Relaxed structures: P63/mmc Zr(0001) on P63/mmc TaS2(0001)

7 cells of Zr(0001) on 7 of TaS2(0001), with [5-1-40] along [5-4-10]; the film is strained by +2.6% and +2.6% in the plane and −1.7% along its normal. The learned potential PET-MAD placed the film on the substrate, for up to three pairs of terminations. DFT then relaxed up to 6 Å on each side of the interface, with the rest of the substrate held and the rest of the film rigid, and the same atoms of each slab alone.

The interface (S28Ta14Zr35), relaxed in r2SCAN+rVV10:
77
Lattice="-1.661 8.6307 0 -6.6439 -5.7538 0 0 0 34.56" pbc="T T F"
S -6.649 -3.83 6.642
S -4.988 -0.953 6.642
S -1.666 -0.953 6.642
S -6.649 1.924 6.642
S -3.327 1.924 6.642
S -4.988 4.8 6.642
S -1.666 4.801 6.642
Ta -4.986 -2.869 8.202
Ta -6.647 0.008 8.202
Ta -3.325 0.008 8.202
Ta -0.003 0.008 8.202
Ta -4.986 2.885 8.202
Ta -1.664 2.885 8.202
Ta -3.325 5.761 8.202
S -6.645 -3.825 9.747
S -4.984 -0.948 9.747
S -1.662 -0.948 9.747
S -6.645 1.929 9.747
S -3.323 1.929 9.747
S -4.984 4.806 9.747
S -1.662 4.806 9.747
S -6.645 -1.879 12.718
S -3.33 -1.882 12.732
S -4.957 1.011 12.7
S -1.641 0.989 12.714
S -6.685 3.881 12.716
S -3.335 3.857 12.708
S -1.649 6.708 12.705
Ta -6.601 0.064 14.236
Ta -5.041 2.924 14.232
Ta -1.667 2.909 14.248
Ta -3.323 5.774 14.247
Ta -1.662 8.603 14.244
Ta -5.005 -2.834 14.27
Ta -3.303 0.056 14.251
S -3.311 -1.855 15.816
S -6.66 -1.815 15.838
S -3.395 3.839 15.805
S -1.595 0.975 15.86
S -4.93 1.083 15.893
S -6.76 3.854 15.9
S -1.61 6.633 15.896
Zr -6.245 0.048 17.837
Zr -5.203 3.182 17.822
Zr -6.198 -3.216 17.892
Zr -3.108 0.945 17.901
Zr -2.473 4.861 17.906
Zr -1.828 8.213 17.878
Zr -3.366 -2.082 18.313
Zr -1.72 2.767 20.225
Zr -4.811 1.475 20.428
Zr -7.247 3.727 20.402
Zr -1.323 6.156 20.442
Zr -5.402 -1.611 20.48
Zr -2.029 -0.406 20.479
Zr -4.257 4.683 20.517
Zr -6.447 -3.211 22.949
Zr -3.362 -1.978 22.949
Zr -5.972 0.077 22.949
Zr -2.888 1.31 22.949
Zr -5.498 3.365 22.949
Zr -2.413 4.598 22.949
Zr -1.938 7.886 22.949
Zr -5.26 -1.704 25.525
Zr -2.175 -0.471 25.525
Zr -4.785 1.584 25.525
Zr -1.701 2.817 25.525
Zr -7.396 3.639 25.525
Zr -4.311 4.872 25.525
Zr -1.226 6.105 25.525
Zr -6.451 -3.212 27.916
Zr -3.367 -1.979 27.916
Zr -5.977 0.076 27.916
Zr -2.892 1.309 27.916
Zr -5.502 3.364 27.916
Zr -2.417 4.597 27.916
Zr -1.943 7.885 27.916

The strained slab of P63/mmc Zr(0001) alone (Zr35), relaxed in r2SCAN+rVV10:
35
Lattice="-1.661 8.6307 0 -6.6439 -5.7538 0 0 0 23.04" pbc="T T F"
Zr -6.449 -3.173 6.554
Zr -3.364 -1.938 6.55
Zr -5.972 0.115 6.551
Zr -2.887 1.346 6.553
Zr -5.502 3.404 6.556
Zr -2.415 4.638 6.556
Zr -1.943 7.927 6.555
Zr -5.731 -4.947 8.948
Zr -5.253 -1.661 8.944
Zr -2.171 -0.432 8.946
Zr -4.778 1.626 8.946
Zr -1.697 2.857 8.947
Zr -4.306 4.916 8.946
Zr -1.215 6.148 8.947
Zr -6.439 -3.176 11.523
Zr -3.354 -1.943 11.523
Zr -5.964 0.112 11.523
Zr -2.879 1.345 11.523
Zr -5.489 3.4 11.523
Zr -2.405 4.633 11.523
Zr -1.93 7.92 11.523
Zr -5.726 -4.957 14.099
Zr -5.252 -1.669 14.099
Zr -2.167 -0.436 14.099
Zr -4.777 1.619 14.099
Zr -1.693 2.852 14.099
Zr -4.303 4.906 14.099
Zr -1.218 6.139 14.099
Zr -6.443 -3.177 16.489
Zr -3.358 -1.944 16.489
Zr -5.968 0.111 16.489
Zr -2.884 1.343 16.489
Zr -5.494 3.398 16.489
Zr -2.409 4.631 16.489
Zr -1.935 7.919 16.489
